Relaxed surfaces of NiCrO4 (Cmcm)

Miller indices refer to the conventional cell with roughly a = 5.5 Å, b = 8.2 Å, c = 6.1 Å. A slab's termination, or an adsorbate's site, needn't be the most stable one. Unless it was free, the lattice is the bulk crystal's, which may come from another functional.

A (011) slab (10 Cr, 10 Ni and 40 O atoms), relaxed in r2SCAN:
60
Lattice="5.4504 0 0 0 10.19 0 0 0 26.2703" pbc="T T F"
O 0 4.833 6.99
O 1.338 2.22 7.241
O 4.112 2.22 7.241
O 0 10.004 7.221
Cr 0 1.412 7.746
Ni 2.725 3.11 8.26
Ni 0 8.533 8.354
Cr 0 5.083 8.531
O 0 6.702 8.82
O 1.418 4.381 9.188
O 4.033 4.381 9.188
O 0 1.394 9.372
O 2.725 1.735 9.628
O 1.335 9.138 9.641
O 4.115 9.138 9.641
O 2.725 6.828 9.65
Cr 2.725 8.343 10.19
Ni 2.725 5.103 10.595
Ni 0 0.024 10.753
Cr 2.725 1.847 11.231
O 2.725 3.411 11.619
O 1.339 1.085 11.836
O 4.112 1.085 11.836
O 2.725 8.352 11.798
O 1.399 5.853 11.987
O 4.052 5.853 11.987
O 0 3.543 12.089
O 0 8.76 12.099
Cr 0 5.083 12.557
Ni 0 1.84 13.135
Ni 2.725 6.935 13.135
Cr 0 8.786 13.713
O 0 0.136 14.181
O 0 5.109 14.171
O 1.399 8.017 14.283
O 4.052 8.017 14.283
O 1.339 2.595 14.434
O 4.112 2.595 14.434
O 2.725 5.517 14.472
O 2.725 0.269 14.651
Cr 2.725 1.832 15.04
Ni 0 3.655 15.518
Ni 2.725 8.766 15.676
Cr 2.725 5.526 16.081
O 2.725 1.944 16.643
O 1.335 4.731 16.63
O 4.115 4.731 16.63
O 2.725 7.041 16.62
O 0 2.286 16.899
O 1.418 9.488 17.083
O 4.033 9.488 17.083
O 0 7.167 17.45
Cr 0 8.787 17.739
Ni 0 5.337 17.916
Ni 2.725 0.57 18.011
Cr 0 2.267 18.524
O 1.338 1.459 19.03
O 4.112 1.459 19.03
O 0 3.865 19.049
O 0 9.037 19.28

A (112) slab (10 Cr, 10 Ni and 40 O atoms), relaxed in r2SCAN:
60
Lattice="4.9003 0 0 -1.1619 10.9347 0 0 0 27.9043" pbc="T T F"
O 3.756 10.282 6.982
O 2.862 0.385 8.262
O 3.44 3.181 8.335
O -0.549 5.753 8.446
Cr 3.223 10.701 8.397
Ni 1.992 1.983 8.927
O 0.393 0.949 9.074
Ni 3.713 7.423 9.075
Cr 4.282 4.269 9.206
O 3.265 9.275 9.425
O 0.942 3.678 9.545
O 2.01 6.744 9.619
O 3.497 4.484 10.604
O -0.276 7.536 10.799
O 2.455 1.892 10.851
O 0.475 10.25 10.992
Cr 1.312 7.014 11.062
Ni 1.857 3.739 11.388
Ni 3.734 9.247 11.404
Cr 2.421 0.477 11.783
O 2.119 8.172 11.828
O 1.318 5.611 11.991
O 2.836 10.899 12.127
O 0.232 2.971 12.205
O 1.638 0.774 13.159
O 2.776 3.785 13.238
O -0.598 9.07 13.373
O 3.501 6.498 13.536
Cr 4.352 3.267 13.582
Ni 0 0 13.952
Ni 1.869 5.467 13.952
Cr -0.614 7.667 14.322
O 0.238 4.436 14.368
O 4.336 1.864 14.532
O 0.962 7.15 14.666
O 2.1 10.161 14.746
O 3.507 7.963 15.699
O 0.903 0.035 15.777
O 2.421 5.324 15.913
O 1.62 2.762 16.076
Cr 1.317 10.457 16.121
Ni 0.005 1.688 16.5
Ni 1.881 7.196 16.516
Cr 2.426 3.92 16.843
O 3.263 0.685 16.912
O 4.014 3.398 17.105
O 1.283 9.042 17.053
O 0.242 6.451 17.3
O 1.728 4.191 18.286
O 2.796 7.257 18.359
O 0.473 1.659 18.479
Cr -0.544 6.666 18.698
Ni 0.026 3.512 18.829
O 3.346 9.986 18.83
Ni 1.746 8.952 18.977
Cr 0.515 0.233 19.507
O 4.287 5.182 19.459
O 0.298 7.754 19.57
O 0.876 10.55 19.642
O -0.018 0.652 20.922

A (010) slab (6 Cr, 6 Ni and 24 O atoms), relaxed in r2SCAN:
36
Lattice="5.4504 0 0 0 6.123 0 0 0 26.6419" pbc="T T F"
O 0 0.232 7.158
O 0 2.822 7.153
Cr 0 1.529 8.045
O 1.455 1.53 9.015
O 3.996 1.53 9.015
Ni 2.725 0.029 9.343
Ni 2.725 3.031 9.342
O 1.417 4.591 9.424
O 4.034 4.591 9.424
Cr 0 4.591 10.373
O 2.725 0.215 11.275
O 2.725 2.845 11.274
O 0 3.293 11.33
O 0 5.889 11.331
Cr 2.725 1.531 12.204
O 1.324 1.531 13.153
O 4.126 1.531 13.153
Ni 0 0 13.321
Ni 0 3.061 13.321
O 1.324 4.592 13.489
O 4.126 4.592 13.489
Cr 2.725 4.592 14.437
O 0 0.234 15.311
O 0 2.83 15.312
O 2.725 3.277 15.368
O 2.725 5.908 15.367
Cr 0 1.532 16.269
O 1.417 1.532 17.218
O 4.034 1.532 17.218
Ni 2.725 3.092 17.3
Ni 2.725 6.094 17.299
O 1.455 4.593 17.626
O 3.996 4.593 17.626
Cr 0 4.594 18.596
O 0 3.301 19.489
O 0 5.891 19.484

A (111) slab (12 Cr, 12 Ni and 48 O atoms), relaxed in r2SCAN:
72
Lattice="7.8424 0 0 -2.3359 9.5181 0 0 0 25.2047" pbc="T T F"
O 4.812 3.591 7.241
O 3.685 8.422 7.196
Ni 5.15 9.442 7.545
O 7.036 1.651 7.964
O 2.36 4.044 8.093
O 5.72 6.397 8.078
O 1.181 8.771 8.127
Cr 3.878 3.523 8.503
Cr 2.674 8.267 8.527
O -1.428 8.864 8.787
O -0.236 4.048 9.008
Ni 2.441 0.567 9.106
O 3.878 1.878 9.087
Ni 1.258 5.268 9.073
O 2.69 6.669 9.06
Cr -0.297 2.456 9.327
Cr -1.499 7.174 9.279
O 0.013 6.673 9.572
O 1.196 1.939 9.679
O 4.455 4.503 9.683
O 3.229 9.215 9.712
Ni 4.776 1.192 10.742
O 6.554 2.164 10.669
Ni 3.64 5.918 10.744
O 5.394 6.965 10.665
O 3.045 0.114 10.915
O 1.883 4.897 10.909
O 3.934 2.658 11.755
O 2.786 7.402 11.75
O 0.529 0.372 11.873
O -0.631 5.153 11.873
Cr 0.865 4.691 12.251
Cr -0.308 9.447 12.262
O 5.632 0.445 12.443
O 4.477 5.208 12.457
Ni 7.167 1.753 12.601
Ni 6.006 6.525 12.603
O 0.854 3.071 12.748
O -0.301 7.834 12.762
Cr 3.303 8.349 12.942
Cr 4.466 3.588 12.954
O 5.962 3.125 13.331
O 4.802 7.907 13.332
O 1.397 5.621 13.45
O 2.545 0.877 13.455
O 3.448 3.382 14.296
O 2.286 8.165 14.29
O -0.063 1.314 14.54
Ni 1.692 2.361 14.461
O -1.223 6.114 14.536
Ni 0.555 7.087 14.462
O 0.876 3.776 15.522
O 4.136 6.339 15.526
O -0.234 8.582 15.492
O 5.318 1.606 15.632
Cr 6.83 1.104 15.926
Cr 5.628 5.823 15.877
O 2.641 1.61 16.145
Ni 4.073 3.011 16.131
O 1.453 6.4 16.118
Ni 2.89 7.712 16.099
O 5.568 4.231 16.197
O 4.423 8.933 16.418
Cr 2.657 0.011 16.678
Cr 1.453 4.756 16.702
O -0.389 1.882 17.126
O 2.971 4.235 17.112
O 1.815 9.026 17.078
O 6.137 6.628 17.241
Ni 5.687 8.355 17.66
O 0.52 4.687 17.963
O -0.69 9.375 18.009
